Relaxed structures: Zn0.25Mg0.75S/MgS on MgS(001)

Each layer is strained to the substrate's lattice, and an alloy is one quasirandom cell.

Bulk Zn0.25Mg0.75S, strained in its (001) plane (12 Mg, 16 S and 4 Zn atoms), relaxed in r2SCAN+rVV10:
32
Lattice="7.9861 0 0 0 7.9861 0 0 0 10.9623" pbc="T T T"
Zn 0.029 0.02 0.706
Mg 3.96 0.005 0.704
Mg 0.052 3.993 0.707
Mg 3.964 3.985 0.708
S 6.044 0.008 1.993
S 6 3.987 2.031
S 1.934 0.002 2.103
S 2.003 3.996 2.161
Zn 1.973 1.981 3.411
Mg 5.995 1.993 3.398
Zn 1.972 6.008 3.416
Mg 5.995 5.993 3.395
S 0.051 1.992 4.748
S 3.931 1.992 4.719
S 3.926 5.997 4.734
S 0.055 5.992 4.763
Mg 3.964 0.01 6.133
Mg 0.048 3.984 6.15
Mg 3.942 3.986 6.14
Mg 0.05 0.006 6.16
S 5.993 0 7.497
S 5.991 3.994 7.504
S 2.011 0.048 7.595
S 1.99 3.929 7.618
Zn 1.983 1.972 8.942
Mg 5.992 1.99 8.911
Mg 1.994 5.993 8.942
Mg 5.998 5.996 8.913
S 0.058 1.945 10.298
S 3.933 1.995 10.254
S 3.996 5.987 10.3
S 0.006 6.053 10.344

A superlattice of the two layers (41 Mg, 48 S and 7 Zn atoms), relaxed in r2SCAN:
96
Lattice="7.9861 0 0 0 7.9861 0 0 0 33.366" pbc="T T T"
Zn 0.023 0.005 0.697
Mg 0.023 3.999 0.684
Mg 3.971 3.996 0.68
Mg 3.973 7.983 0.673
S 5.989 4.002 2.03
S 6.041 7.978 1.985
S 1.995 3.996 2.122
S 1.943 7.983 2.075
Zn 1.976 1.984 3.388
Mg 5.999 1.988 3.378
Zn 1.977 6.001 3.399
Mg 6 5.998 3.408
S 0.049 1.995 4.729
S 3.935 1.989 4.705
S 3.925 5.995 4.737
S 0.061 5.989 4.761
Mg 0.036 0.015 6.144
Mg 3.953 0.015 6.136
Mg 0.034 3.976 6.149
Mg 3.948 3.976 6.14
S 5.986 -0.001 7.493
S 5.988 3.993 7.513
S 1.995 0.053 7.587
S 1.986 3.935 7.609
Zn 1.978 1.978 8.942
Mg 5.991 1.984 8.914
Mg 1.986 6 8.938
Mg 5.998 6.002 8.921
S 0.052 1.947 10.3
S 3.931 1.997 10.256
S 0.004 6.046 10.349
S 3.989 5.987 10.305
Zn 0.028 0.02 11.671
Mg 3.956 0.011 11.671
Mg 0.033 3.987 11.681
Mg 3.955 3.981 11.681
S 6.04 0.017 12.96
S 5.988 3.981 13.012
S 1.933 0.004 13.076
S 1.99 3.992 13.134
Zn 1.973 1.98 14.401
Mg 6.002 1.986 14.387
Zn 1.972 6.009 14.396
Mg 6.002 6.004 14.358
S 3.936 1.983 15.715
S 0.042 5.995 15.739
S 3.942 6.006 15.702
S 0.049 1.993 15.751
Mg 0.029 3.997 17.142
Mg 3.962 3.997 17.109
Mg 3.963 7.984 17.136
Mg 0.029 7.984 17.152
S 5.985 -0.001 18.524
S 5.98 3.994 18.51
S 2.005 3.995 18.57
S 2.001 7.984 18.583
Mg 5.988 2 19.94
Mg 5.988 5.986 19.942
Mg 2.001 2 19.977
Mg 2.001 5.987 19.981
S 4.006 1.997 21.374
S 7.978 1.997 21.369
S 4.006 5.989 21.376
S 7.977 5.988 21.371
Mg 4.001 0 22.787
Mg 7.985 0 22.785
Mg -0.001 3.992 22.785
Mg 4.001 3.992 22.787
S 2 0 24.196
S 5.993 0 24.203
S 2 3.992 24.193
S 5.993 3.992 24.2
Mg 2.003 1.998 25.611
Mg 5.992 1.998 25.613
Mg 2.003 5.987 25.611
Mg 5.992 5.987 25.613
S 0.003 2 27.019
S 3.998 2.004 27.029
S 0.003 5.985 27.019
S 3.998 5.981 27.029
Mg -0.001 0 28.424
Mg 4.003 0 28.431
Mg 0 3.992 28.438
Mg 4.002 3.992 28.46
S 1.998 0.001 29.823
S 5.997 0.001 29.844
S 1.988 3.992 29.857
S 6.007 3.992 29.876
Mg 1.986 6.006 31.248
Mg 1.987 1.98 31.251
Mg 6.007 1.98 31.279
Mg 6.008 6.006 31.278
S 3.982 1.996 32.648
S 3.981 5.989 32.642
S 0.019 1.941 32.703
S 0.019 6.05 32.698
